Relaxed structures from a DFT study of Mn on Co's site at the basal ⟨a⟩ edge dislocation in Co (P63/mmc)

They can include metastable forms and reference structures, such as a clean host or a free molecule. Learned potentials proposed many of the starting structures, and made any amorphous part.

The defect in the dipole's cell (Co743Mn, net moment 1236.3 μB), relaxed in RPBE with the first 506 atoms held:
744
Lattice="39.1538 0 0 0.0682 24.4975 2.1788 0 0 8.7151" pbc="T T T"
Co 9.427 5.296 0.511
Co 12.111 5.293 0.528
Co 4.012 5.225 0.642
Co 6.728 5.303 0.561
Co 14.832 5.261 0.603
Co 38.115 0.956 0.746
Co 1.569 1.085 0.725
Co 17.309 1.12 0.718
Co 4.181 1.202 0.7
Co 14.694 1.227 0.691
Co 6.795 1.272 0.68
Co 9.428 1.291 0.673
Co 12.07 1.279 0.676
Co 25.227 4.828 0.71
Co 27.77 4.785 0.712
Co 30.311 4.782 0.713
Co 32.853 4.818 0.712
Co 22.678 4.904 0.705
Co 35.397 4.888 0.71
Co 20.113 5.01 0.694
Co 37.952 4.985 0.704
Co 1.378 5.101 0.686
Co 17.511 5.135 0.667
Co 5.88 9.446 0.857
Co 10.704 9.447 0.927
Co 8.297 9.457 0.914
Co 13.114 9.45 0.887
Co 8.098 3.301 1.234
Co 10.758 3.294 1.22
Co 2.815 3.167 1.345
Co 16.056 3.208 1.316
Co 5.452 3.277 1.287
Co 13.414 3.287 1.257
Co 34.178 2.823 1.438
Co 21.295 2.939 1.408
Co 36.756 2.914 1.421
Co 0.197 3.033 1.391
Co 18.688 3.068 1.37
Co 26.546 6.84 1.409
Co 29.05 6.818 1.407
Co 31.555 6.834 1.409
Co 24.046 6.899 1.417
Co 34.058 6.886 1.416
Co 21.556 6.989 1.432
Co 36.555 6.968 1.428
Co 39.034 7.077 1.449
Co 33.972 10.98 1.388
Co 21.711 11.099 1.433
Co 36.426 11.074 1.426
Co 19.091 7.109 1.463
Co 2.326 7.209 1.496
Co 16.668 7.256 1.538
Co 19.27 11.233 1.478
Co 38.873 11.199 1.466
Co 2.159 11.333 1.507
Co 16.831 11.371 1.524
Co 38.774 15.333 1.453
Co 2.073 15.455 1.482
Co 4.541 15.55 1.504
Co 16.923 15.485 1.489
Co 7.018 15.61 1.521
Co 9.498 15.634 1.53
Co 11.977 15.621 1.527
Co 14.454 15.571 1.511
Co 4.726 7.351 1.606
Co 4.603 11.448 1.552
Co 7.053 11.51 1.598
Co 9.497 11.519 1.625
Co 11.937 11.513 1.614
Co 14.385 11.471 1.573
Co 7.105 7.394 1.748
Co 14.284 7.38 1.679
Co 9.499 7.357 1.81
Co 11.901 7.366 1.789
Co 8.084 5.301 2.708
Co 10.768 5.293 2.689
Co 13.466 5.29 2.739
Co 2.685 5.163 2.847
Co 16.184 5.202 2.819
Co 5.364 5.279 2.782
Co 24.104 8.946 2.848
Co 26.58 8.887 2.831
Co 29.059 8.865 2.824
Co 31.539 8.88 2.83
Co 34.017 8.931 2.846
Co 36.408 13.135 2.837
Co 36.815 0.895 2.934
Co 0.264 1.021 2.915
Co 2.875 1.147 2.892
Co 18.617 1.054 2.909
Co 5.487 1.244 2.867
Co 16.001 1.18 2.883
Co 8.109 1.286 2.854
Co 10.75 1.288 2.852
Co 13.384 1.26 2.861
Co 26.499 4.802 2.89
Co 29.041 4.779 2.891
Co 31.582 4.795 2.891
Co 34.124 4.849 2.89
Co 23.953 4.862 2.887
Co 36.673 4.933 2.886
Co 0.084 5.042 2.875
Co 21.398 4.954 2.88
Co 18.818 5.07 2.862
Co 21.639 9.041 2.872
Co 36.488 9.019 2.867
Co 38.945 9.135 2.894
Co 19.189 9.169 2.905
Co 2.234 9.27 2.934
Co 19.297 13.301 2.887
Co 38.848 13.268 2.879
Co 2.138 13.397 2.919
Co 16.854 13.429 2.932
Co 38.682 17.392 2.898
Co 2 17.507 2.923
Co 17 17.535 2.927
Co 4.494 17.596 2.936
Co 14.507 17.618 2.94
Co 6.996 17.656 2.944
Co 9.501 17.681 2.947
Co 12.005 17.668 2.946
Co 1.774 21.559 2.94
Co 17.234 21.588 2.938
Co 4.356 21.657 2.92
Co 6.929 21.723 2.91
Co 12.077 21.736 2.91
Co 14.652 21.68 2.919
Co 9.502 21.751 2.907
Co 16.754 9.315 2.956
Co 4.665 9.403 2.997
Co 14.325 9.43 3.032
Co 4.591 13.5 2.958
Co 14.402 13.522 2.971
Co 7.047 13.562 2.987
Co 9.499 13.581 2.998
Co 11.949 13.57 2.994
Co 38.328 21.434 2.974
Co 9.501 9.449 3.107
Co 7.091 9.462 3.068
Co 11.908 9.45 3.091
Co 6.774 3.299 3.437
Co 9.428 3.297 3.399
Co 12.088 3.293 3.412
Co 1.503 3.099 3.549
Co 17.375 3.14 3.523
Co 4.133 3.23 3.496
Co 14.736 3.26 3.465
Co 35.466 2.864 3.609
Co 19.995 3.001 3.57
Co 38.051 2.971 3.586
Co 27.798 6.824 3.586
Co 30.302 6.821 3.586
Co 22.799 6.94 3.602
Co 25.295 6.865 3.591
Co 32.807 6.855 3.591
Co 35.308 6.923 3.6
Co 20.319 7.046 3.622
Co 37.798 7.02 3.615
Co 1.109 7.141 3.646
Co 35.2 11.022 3.585
Co 37.65 11.134 3.625
Co 20.49 11.164 3.634
Co 37.553 15.265 3.612
Co 0.845 15.397 3.647
Co 3.142 19.59 3.646
Co 15.861 19.616 3.647
Co 5.689 19.667 3.643
Co 8.231 19.712 3.642
Co 10.772 19.718 3.642
Co 13.314 19.685 3.644
Co 36.955 23.383 3.635
Co 0.411 23.512 3.613
Co 18.601 23.545 3.607
Co 3.012 23.633 3.595
Co 5.606 23.722 3.579
Co 13.402 23.739 3.573
Co 15.998 23.662 3.589
Co 8.2 23.768 3.565
Co 10.802 23.773 3.561
Co 17.873 7.18 3.671
Co 3.531 7.281 3.721
Co 0.939 11.266 3.665
Co 18.051 11.304 3.68
Co 3.38 11.396 3.708
Co 15.61 11.429 3.727
Co 18.152 15.428 3.654
Co 3.305 15.506 3.672
Co 15.69 15.533 3.68
Co 5.779 15.585 3.692
Co 8.258 15.627 3.706
Co 10.738 15.632 3.709
Co 13.216 15.601 3.699
Co 0.583 19.487 3.654
Co 15.473 7.331 3.782
Co 5.828 11.487 3.755
Co 8.277 11.519 3.794
Co 10.717 11.517 3.803
Co 13.16 11.499 3.775
Co 5.916 7.396 3.861
Co 13.095 7.382 3.925
Co 8.299 7.373 3.97
Co 10.701 7.354 3.988
Co 6.728 5.302 4.919
Co 9.427 5.296 4.868
Co 12.111 5.294 4.886
Co 14.694 1.227 5.049
Co 6.795 1.272 5.037
Co 9.428 1.291 5.031
Co 12.07 1.279 5.034
Co 1.378 5.101 5.043
Co 17.511 5.135 5.024
Co 4.011 5.226 4.999
Co 14.831 5.261 4.96
Co 25.342 8.911 5.017
Co 27.82 8.871 5.004
Co 30.299 8.868 5.004
Co 32.779 8.901 5.016
Co 22.87 8.989 5.038
Co 35.254 8.971 5.035
Co 37.628 13.2 5.037
Co 38.115 0.956 5.104
Co 1.569 1.085 5.083
Co 17.309 1.12 5.075
Co 4.181 1.202 5.058
Co 25.227 4.828 5.067
Co 27.77 4.785 5.07
Co 30.311 4.782 5.07
Co 32.853 4.818 5.07
Co 22.678 4.904 5.063
Co 35.397 4.888 5.068
Co 20.113 5.01 5.052
Co 37.952 4.985 5.061
Co 20.412 9.102 5.065
Co 37.719 9.074 5.058
Co 1.014 9.201 5.09
Co 17.97 9.241 5.106
Co 3.45 9.34 5.14
Co 0.915 13.334 5.078
Co 18.077 13.368 5.088
Co 3.363 13.453 5.117
Co 15.628 13.481 5.131
Co 0.76 17.452 5.092
Co 3.245 17.555 5.109
Co 5.744 17.63 5.119
Co 13.257 17.647 5.123
Co 15.755 17.58 5.113
Co 8.248 17.673 5.125
Co 10.753 17.679 5.126
Co 0.477 21.499 5.134
Co 3.067 21.612 5.108
Co 15.941 21.639 5.106
Co 5.642 21.695 5.093
Co 8.215 21.742 5.087
Co 10.789 21.749 5.087
Co 13.364 21.713 5.092
Co 5.88 9.446 5.214
Co 15.539 9.382 5.171
Co 13.114 9.45 5.245
Co 5.819 13.536 5.153
Co 8.274 13.576 5.174
Co 10.724 13.579 5.176
Co 13.175 13.552 5.164
Co 10.704 9.447 5.285
Co 8.297 9.457 5.272
Co 5.452 3.278 5.645
Co 8.099 3.301 5.591
Co 10.759 3.294 5.577
Co 13.414 3.287 5.615
Co 0.197 3.033 5.748
Co 18.688 3.068 5.727
Co 2.815 3.167 5.703
Co 16.056 3.208 5.674
Co 33.972 10.98 5.746
Co 6.902 23.75 5.75
Co 9.5 23.775 5.739
Co 12.103 23.761 5.744
Co 34.178 2.823 5.795
Co 21.295 2.939 5.766
Co 36.756 2.914 5.778
Co 26.546 6.84 5.767
Co 29.05 6.818 5.765
Co 31.555 6.834 5.767
Co 24.046 6.899 5.774
Co 34.058 6.886 5.774
Co 21.556 6.989 5.789
Co 36.555 6.968 5.786
Co 19.091 7.109 5.82
Co 39.034 7.077 5.806
Co 21.711 11.099 5.791
Co 36.426 11.074 5.784
Co 19.27 11.233 5.835
Co 38.873 11.199 5.823
Co 38.774 15.333 5.81
Co 2.073 15.455 5.839
Co 16.923 15.485 5.847
Co 38.447 19.429 5.842
Co 1.865 19.542 5.828
Co 4.416 19.633 5.823
Co 17.138 19.57 5.829
Co 6.96 19.694 5.821
Co 9.501 19.72 5.82
Co 12.043 19.706 5.822
Co 14.587 19.655 5.824
Co 38.261 23.447 5.803
Co 1.712 23.575 5.783
Co 17.298 23.608 5.777
Co 4.309 23.683 5.766
Co 14.7 23.706 5.76
Co 2.326 7.209 5.854
Co 16.668 7.256 5.895
Co 2.159 11.333 5.865
Co 4.603 11.448 5.91
Co 16.831 11.371 5.882
Co 14.385 11.471 5.93
Co 4.541 15.55 5.861
Co 7.018 15.61 5.879
Co 9.498 15.634 5.888
Co 11.977 15.621 5.884
Co 14.454 15.571 5.869
Co 4.726 7.352 5.964
Co 14.284 7.38 6.036
Co 7.053 11.51 5.956
Co 9.497 11.519 5.982
Co 11.937 11.513 5.972
Co 7.105 7.393 6.106
Co 11.901 7.366 6.147
Co 9.498 7.357 6.167
Co 10.768 5.293 7.047
Co 5.364 5.28 7.14
Co 8.084 5.301 7.065
Co 13.467 5.29 7.097
Co 2.875 1.147 7.249
Co 5.487 1.244 7.225
Co 16.001 1.18 7.24
Co 8.109 1.286 7.211
Co 10.75 1.288 7.21
Co 13.385 1.26 7.218
Co 26.499 4.802 7.247
Co 29.041 4.779 7.249
Co 31.582 4.795 7.249
Co 34.124 4.849 7.248
Co 23.953 4.862 7.244
Co 36.673 4.933 7.244
Co 0.084 5.042 7.233
Co 21.398 4.954 7.237
Co 18.818 5.07 7.22
Co 2.685 5.163 7.205
Co 16.184 5.202 7.176
Co 24.104 8.946 7.205
Co 26.58 8.887 7.188
Co 29.059 8.865 7.181
Co 31.539 8.88 7.188
Co 34.017 8.931 7.204
Co 21.639 9.041 7.229
Co 36.488 9.019 7.225
Co 36.408 13.135 7.194
Co 19.297 13.3 7.245
Co 38.848 13.268 7.237
Co 36.815 0.895 7.292
Co 0.264 1.021 7.273
Co 18.617 1.054 7.266
Co 38.945 9.135 7.252
Co 19.189 9.169 7.262
Co 2.234 9.27 7.291
Co 16.754 9.314 7.314
Co 2.138 13.397 7.276
Co 16.854 13.429 7.289
Co 4.591 13.5 7.315
Co 14.402 13.522 7.328
Co 7.047 13.562 7.345
Co 38.682 17.392 7.256
Co 2 17.507 7.28
Co 17.001 17.535 7.285
Co 4.494 17.596 7.293
Co 14.507 17.618 7.297
Co 6.996 17.656 7.302
Co 9.501 17.681 7.305
Co 12.005 17.668 7.304
Co 38.328 21.434 7.332
Co 1.774 21.558 7.298
Co 17.234 21.588 7.296
Co 4.356 21.658 7.278
Co 6.929 21.723 7.268
Co 12.077 21.736 7.267
Co 14.652 21.68 7.276
Co 9.502 21.751 7.265
Co 4.665 9.403 7.354
Co 14.325 9.43 7.389
Co 7.091 9.461 7.426
Co 11.908 9.45 7.449
Co 9.499 13.581 7.356
Co 11.949 13.57 7.351
Co 9.501 9.449 7.464
Co 6.773 3.299 7.794
Co 9.428 3.296 7.756
Co 12.088 3.293 7.769
Co 14.736 3.26 7.823
Co 19.995 3.001 7.927
Co 38.051 2.971 7.944
Co 1.503 3.099 7.906
Co 17.375 3.14 7.881
Co 4.133 3.23 7.853
Co 27.798 6.824 7.944
Co 30.302 6.821 7.944
Co 25.295 6.865 7.948
Co 32.807 6.855 7.948
Co 35.2 11.022 7.943
Co 5.605 23.722 7.937
Co 13.402 23.739 7.93
Co 15.998 23.662 7.947
Co 8.2 23.768 7.922
Co 10.802 23.773 7.919
Co 35.466 2.864 7.967
Co 22.799 6.94 7.959
Co 35.308 6.923 7.958
Co 20.319 7.046 7.98
Co 37.798 7.02 7.973
Co 1.109 7.141 8.003
Co 17.873 7.18 8.028
Co 37.65 11.134 7.982
Co 20.49 11.164 7.992
Co 0.939 11.266 8.022
Co 18.051 11.304 8.037
Co 37.553 15.265 7.969
Co 0.845 15.397 8.005
Co 18.152 15.428 8.011
Co 3.305 15.506 8.03
Co 15.69 15.532 8.037
Co 5.779 15.585 8.049
Co 0.583 19.487 8.012
Co 3.142 19.59 8.003
Co 15.861 19.616 8.005
Co 5.689 19.667 8
Co 8.231 19.712 7.999
Co 10.772 19.718 8
Co 13.314 19.685 8.001
Co 36.955 23.383 7.993
Co 0.411 23.512 7.971
Co 18.601 23.545 7.965
Co 3.012 23.633 7.953
Co 3.531 7.281 8.078
Co 15.473 7.33 8.139
Co 3.38 11.396 8.066
Co 15.61 11.429 8.085
Co 5.828 11.487 8.112
Co 13.16 11.5 8.132
Co 8.258 15.627 8.063
Co 10.738 15.632 8.067
Co 13.216 15.601 8.056
Co 5.916 7.397 8.218
Co 8.276 11.519 8.152
Co 10.717 11.517 8.16
Co 8.298 7.372 8.327
Co 10.701 7.354 8.346
Co 13.095 7.382 8.282
Co 25.342 8.911 9.374
Co 27.82 8.871 9.362
Co 30.299 8.868 9.361
Co 32.779 8.901 9.373
Co 22.87 8.989 9.395
Co 35.254 8.971 9.392
Co 20.412 9.102 9.423
Co 37.719 9.074 9.416
Co 1.014 9.201 9.448
Co 37.628 13.2 9.395
Co 0.915 13.334 9.435
Co 18.077 13.368 9.446
Co 0.76 17.452 9.449
Co 5.642 21.695 9.45
Co 8.215 21.742 9.444
Co 10.789 21.749 9.444
Co 13.364 21.713 9.449
Co 17.97 9.241 9.464
Co 3.45 9.34 9.498
Co 15.539 9.382 9.529
Co 3.363 13.453 9.475
Co 5.819 13.536 9.511
Co 15.628 13.481 9.489
Co 8.274 13.576 9.531
Co 10.724 13.579 9.534
Co 13.175 13.551 9.521
Co 3.245 17.555 9.466
Co 5.744 17.63 9.477
Co 13.257 17.647 9.48
Co 15.755 17.58 9.471
Co 8.248 17.673 9.482
Co 10.753 17.679 9.484
Co 0.477 21.499 9.492
Co 3.066 21.612 9.465
Co 15.941 21.639 9.463
Co 1.712 23.575 10.14
Co 17.298 23.608 10.134
Co 4.309 23.683 10.124
Co 6.902 23.75 10.108
Co 14.7 23.706 10.117
Co 9.5 23.776 10.097
Co 12.103 23.761 10.102
Co 38.447 19.429 10.2
Co 1.865 19.542 10.185
Co 4.416 19.632 10.18
Co 17.138 19.57 10.187
Co 6.96 19.694 10.178
Co 9.501 19.72 10.178
Co 12.043 19.706 10.179
Co 14.587 19.655 10.181
Co 38.261 23.447 10.16
Co 19.922 0.989 0.74
Co 27.723 0.724 0.786
Co 30.325 0.725 0.79
Co 25.126 0.776 0.775
Co 32.923 0.763 0.778
Co 35.516 0.842 0.763
Co 22.528 0.865 0.759
Co 24.252 15.099 1.35
Co 33.905 15.072 1.343
Co 29.03 2.746 1.447
Co 23.881 2.839 1.43
Co 26.458 2.772 1.442
Co 31.604 2.766 1.444
Co 26.614 10.932 1.366
Co 29.066 10.913 1.357
Co 31.517 10.927 1.365
Co 24.16 10.995 1.394
Co 21.819 15.225 1.418
Co 36.335 15.195 1.409
Co 19.379 15.365 1.459
Co 26.673 17.066 2.613
Co 29.091 17.105 2.559
Co 31.48 17.116 2.593
Co 29.073 12.967 2.733
Co 31.514 12.979 2.749
Co 33.858 17.118 2.718
Co 24.305 17.152 2.737
Co 24.178 13.047 2.796
Co 26.629 12.979 2.754
Co 33.963 13.03 2.792
Co 21.737 13.163 2.844
Co 21.912 17.285 2.85
Co 36.247 17.256 2.841
Co 23.827 0.814 2.944
Co 34.22 0.797 2.949
Co 21.226 0.924 2.928
Co 19.475 17.422 2.903
Co 26.425 0.744 2.962
Co 29.023 0.719 2.971
Co 31.626 0.738 2.963
Co 22.449 21.331 3.011
Co 35.707 21.301 3.019
Co 19.828 21.467 2.965
Co 25.101 21.212 3.07
Co 27.746 21.211 3.127
Co 30.411 21.19 3.126
Co 33.068 21.207 3.076
Co 27.876 15.023 3.443
Co 30.28 15.038 3.437
Co 27.841 10.919 3.538
Co 30.292 10.915 3.538
Co 25.46 15.044 3.491
Co 32.692 15.04 3.487
Co 25.17 2.801 3.615
Co 27.744 2.754 3.625
Co 30.317 2.75 3.624
Co 32.891 2.79 3.62
Co 22.59 2.885 3.599
Co 32.745 10.948 3.553
Co 22.935 11.043 3.592
Co 25.386 10.958 3.557
Co 35.121 15.127 3.559
Co 23.034 15.155 3.567
Co 20.599 15.296 3.62
Co 23.825 23.294 3.65
Co 21.209 23.415 3.627
Co 34.502 19.245 3.729
Co 23.629 19.273 3.725
Co 20.997 19.398 3.673
Co 37.15 19.368 3.677
Co 18.416 19.517 3.655
Co 26.444 23.225 3.672
Co 29.088 23.205 3.676
Co 31.727 23.216 3.672
Co 34.345 23.276 3.658
Co 26.337 19.178 3.829
Co 31.793 19.191 3.813
Co 29.113 19.189 3.863
Co 27.881 17.134 4.728
Co 30.289 17.118 4.739
Co 25.49 17.082 4.844
Co 32.671 17.097 4.827
Co 27.851 12.97 4.919
Co 30.292 12.974 4.915
Co 32.738 12.998 4.948
Co 25.404 13.007 4.953
Co 22.957 13.098 4.999
Co 35.187 13.076 4.994
Co 20.518 13.231 5.045
Co 23.114 17.213 4.983
Co 35.048 17.183 4.968
Co 27.724 0.727 5.146
Co 30.327 0.725 5.147
Co 25.123 0.775 5.131
Co 32.925 0.764 5.134
Co 35.517 0.842 5.12
Co 22.526 0.866 5.114
Co 19.921 0.989 5.097
Co 37.459 17.325 5.055
Co 20.699 17.356 5.062
Co 18.241 17.481 5.096
Co 18.527 21.531 5.128
Co 34.391 21.246 5.224
Co 23.768 21.267 5.216
Co 21.133 21.4 5.163
Co 37.021 21.368 5.173
Co 26.419 21.194 5.291
Co 29.078 21.198 5.323
Co 31.746 21.197 5.281
Co 26.671 15.035 5.64
Co 29.077 15.04 5.609
Co 31.484 15.034 5.638
Co 26.614 10.933 5.724
Co 29.066 10.913 5.715
Co 31.517 10.928 5.723
Co 24.245 15.087 5.711
Co 33.906 15.072 5.701
Co 29.031 2.746 5.804
Co 23.881 2.839 5.787
Co 26.456 2.771 5.8
Co 31.605 2.766 5.802
Co 24.16 10.996 5.753
Co 21.817 15.224 5.775
Co 36.336 15.195 5.767
Co 19.378 15.364 5.817
Co 19.701 19.46 5.84
Co 33.039 23.242 5.845
Co 25.132 23.256 5.838
Co 35.651 23.326 5.825
Co 22.515 23.352 5.816
Co 19.903 23.481 5.795
Co 24.989 19.211 5.931
Co 33.15 19.206 5.948
Co 22.303 19.337 5.871
Co 35.838 19.307 5.876
Co 27.762 23.204 5.855
Co 30.41 23.209 5.852
Co 27.733 19.202 5.999
Co 30.433 19.196 6.002
Co 26.692 17.12 6.942
Co 29.079 17.136 6.893
Co 31.473 17.111 6.95
Co 26.626 12.984 7.111
Co 29.074 12.972 7.09
Co 31.513 12.981 7.108
Co 33.963 13.029 7.15
Co 24.312 17.138 7.094
Co 33.854 17.122 7.077
Co 24.18 13.048 7.157
Co 21.737 13.162 7.201
Co 21.916 17.286 7.208
Co 36.246 17.256 7.198
Co 26.423 0.743 7.317
Co 29.025 0.718 7.326
Co 31.628 0.742 7.32
Co 23.824 0.819 7.302
Co 34.221 0.798 7.306
Co 21.225 0.926 7.286
Co 19.476 17.422 7.261
Co 19.827 21.467 7.323
Co 25.069 21.229 7.422
Co 33.077 21.214 7.43
Co 22.441 21.335 7.365
Co 35.708 21.302 7.376
Co 27.748 21.177 7.521
Co 30.434 21.199 7.48
Co 27.875 15.025 7.789
Co 30.28 15.046 7.799
Co 32.693 15.04 7.844
Co 27.841 10.919 7.894
Co 30.291 10.916 7.895
Co 32.745 10.949 7.911
Co 25.387 10.959 7.915
Co 25.462 15.06 7.853
Co 35.12 15.128 7.916
Co 23.032 15.153 7.924
Co 30.317 2.75 7.982
Co 25.17 2.8 7.974
Co 27.744 2.754 7.981
Co 32.891 2.791 7.979
Co 22.589 2.886 7.957
Co 22.935 11.043 7.95
Co 20.599 15.296 7.977
Co 20.998 19.399 8.031
Co 37.15 19.368 8.034
Co 18.416 19.517 8.012
Co 26.441 23.226 8.02
Co 29.089 23.203 8.027
Co 31.73 23.223 8.03
Co 23.821 23.301 8.008
Co 34.346 23.278 8.016
Co 21.208 23.416 7.984
Co 26.31 19.204 8.104
Co 34.503 19.248 8.087
Co 23.625 19.271 8.07
Co 29.132 19.2 8.154
Co 31.803 19.197 8.154
Co 27.885 17.064 9.07
Co 30.27 17.154 9.102
Co 25.518 17.14 9.202
Co 32.662 17.094 9.182
Co 25.402 13.007 9.31
Co 27.851 12.969 9.275
Co 30.294 12.971 9.272
Co 32.738 12.999 9.306
Co 23.121 17.209 9.336
Co 35.043 17.185 9.324
Co 22.957 13.101 9.358
Co 35.187 13.076 9.351
Co 20.518 13.232 9.402
Co 37.458 17.325 9.412
Co 20.704 17.356 9.418
Co 18.242 17.481 9.453
Co 21.133 21.4 9.523
Co 37.021 21.368 9.531
Co 18.527 21.531 9.486
Co 26.38 21.239 9.628
Co 31.76 21.202 9.634
Co 34.39 21.245 9.584
Co 23.753 21.275 9.569
Co 29.114 21.224 9.667
Co 26.671 15.024 9.996
Co 29.077 15.029 9.969
Co 31.482 15.038 9.993
Co 22.308 19.334 10.228
Co 35.838 19.306 10.234
Co 19.702 19.459 10.198
Co 27.762 23.197 10.209
Co 30.418 23.211 10.211
Co 33.042 23.245 10.205
Co 25.123 23.259 10.199
Co 35.651 23.326 10.183
Co 22.512 23.355 10.176
Co 19.903 23.481 10.153
Co 24.944 19.223 10.29
Mn 27.717 19.178 10.334
Co 33.14 19.201 10.308
Co 30.489 19.204 10.365
